Relaxed point defects in NiMo2Pt3 (Pmmn)

Each is one defect in a periodic cell, named by the atoms that it adds and removes. Nearby atoms may have rearranged, and its site needn't be the most stable one. Unless it was free, the lattice is the bulk crystal's, which may come from another functional.

One Ni vacancy (Mo32Ni15Pt48), relaxed in r2SCAN:
95
Lattice="5.468 -7.7944 0 0 -15.5888 0 0 -31.1776 -16.258" pbc="T T T"
Ni 3.417 -49.689 -15.705
Ni 3.449 -45.792 -15.715
Ni 0.683 -41.901 -15.702
Ni 3.417 -41.895 -15.705
Ni 0.683 -37.998 -15.699
Ni 3.386 -37.998 -15.715
Ni 0.683 -34.095 -15.702
Mo 4.783 -47.741 -14.415
Mo 2.066 -43.837 -14.423
Mo 4.783 -43.843 -14.415
Mo 4.769 -39.953 -14.423
Mo 2.052 -39.947 -14.415
Mo 2.052 -36.048 -14.415
Mo 4.769 -36.043 -14.423
Mo 2.066 -32.158 -14.423
Pt 0.683 -30.203 -13.178
Pt 3.417 -41.895 -13.107
Pt 0.683 -37.998 -13.096
Pt 3.431 -37.998 -13.116
Pt 0.683 -34.094 -13.102
Pt 3.417 -34.1 -13.107
Pt 3.404 -30.203 -13.116
Pt 0.683 -26.313 -13.102
Pt 4.784 -43.845 -11.591
Pt 2.051 -39.945 -11.591
Pt 4.786 -39.942 -11.593
Pt 2.051 -36.05 -11.591
Pt 4.786 -36.054 -11.593
Pt 4.784 -32.151 -11.591
Pt 2.049 -32.147 -11.593
Pt 2.049 -28.259 -11.593
Mo 3.419 -37.998 -10.226
Mo 0.683 -34.101 -10.225
Mo 3.417 -34.1 -10.218
Mo 0.683 -30.203 -10.216
Mo 3.416 -30.203 -10.226
Mo 0.683 -26.305 -10.225
Mo 3.417 -26.306 -10.218
Mo 0.683 -22.409 -10.221
Pt 4.786 -36.049 -8.859
Pt 2.049 -32.152 -8.859
Pt 4.784 -32.152 -8.86
Pt 2.049 -28.255 -8.859
Pt 4.784 -28.255 -8.86
Pt 2.051 -24.357 -8.86
Pt 4.786 -24.357 -8.859
Pt 2.051 -20.461 -8.86
Pt 3.417 -34.1 -7.397
Pt 0.683 -30.203 -7.381
Pt 3.416 -30.203 -7.398
Pt 0.683 -26.306 -7.396
Pt 3.417 -26.306 -7.397
Pt 0.683 -22.409 -7.397
Pt 3.419 -22.409 -7.398
Pt 0.683 -18.512 -7.396
Mo 4.787 -32.151 -6.036
Mo 2.049 -28.255 -6.03
Mo 4.787 -28.255 -6.036
Mo 2.048 -24.357 -6.036
Mo 4.786 -24.357 -6.03
Mo 2.048 -20.461 -6.036
Mo 4.786 -20.46 -6.03
Mo 2.049 -16.563 -6.03
Pt 3.417 -26.306 -4.667
Pt 0.683 -22.409 -4.668
Pt 3.419 -22.409 -4.668
Pt 0.683 -18.51 -4.667
Pt 3.417 -18.512 -4.667
Pt 3.416 -14.614 -4.668
Pt 0.683 -10.719 -4.667
Pt 0.683 -14.614 -4.625
Pt 4.785 -28.256 -3.158
Pt 2.05 -24.357 -3.158
Pt 2.05 -20.461 -3.158
Pt 4.785 -16.562 -3.158
Pt 4.784 -24.355 -3.148
Pt 4.784 -20.463 -3.148
Pt 2.051 -16.56 -3.148
Pt 2.051 -12.669 -3.148
Mo 3.43 -22.409 -1.842
Mo 0.683 -18.507 -1.844
Mo 3.417 -18.512 -1.85
Mo 3.405 -14.614 -1.842
Mo 0.683 -10.722 -1.844
Mo 3.417 -10.717 -1.85
Mo 0.683 -6.82 -1.842
Mo 0.683 -14.614 -1.742
Ni 4.789 -16.57 -0.557
Ni 4.789 -12.659 -0.557
Ni 2.046 -8.775 -0.557
Ni 2.046 -4.865 -0.557
Ni 4.783 -20.464 -0.545
Ni 2.052 -16.559 -0.545
Ni 2.052 -12.67 -0.545
Ni 4.783 -8.765 -0.545
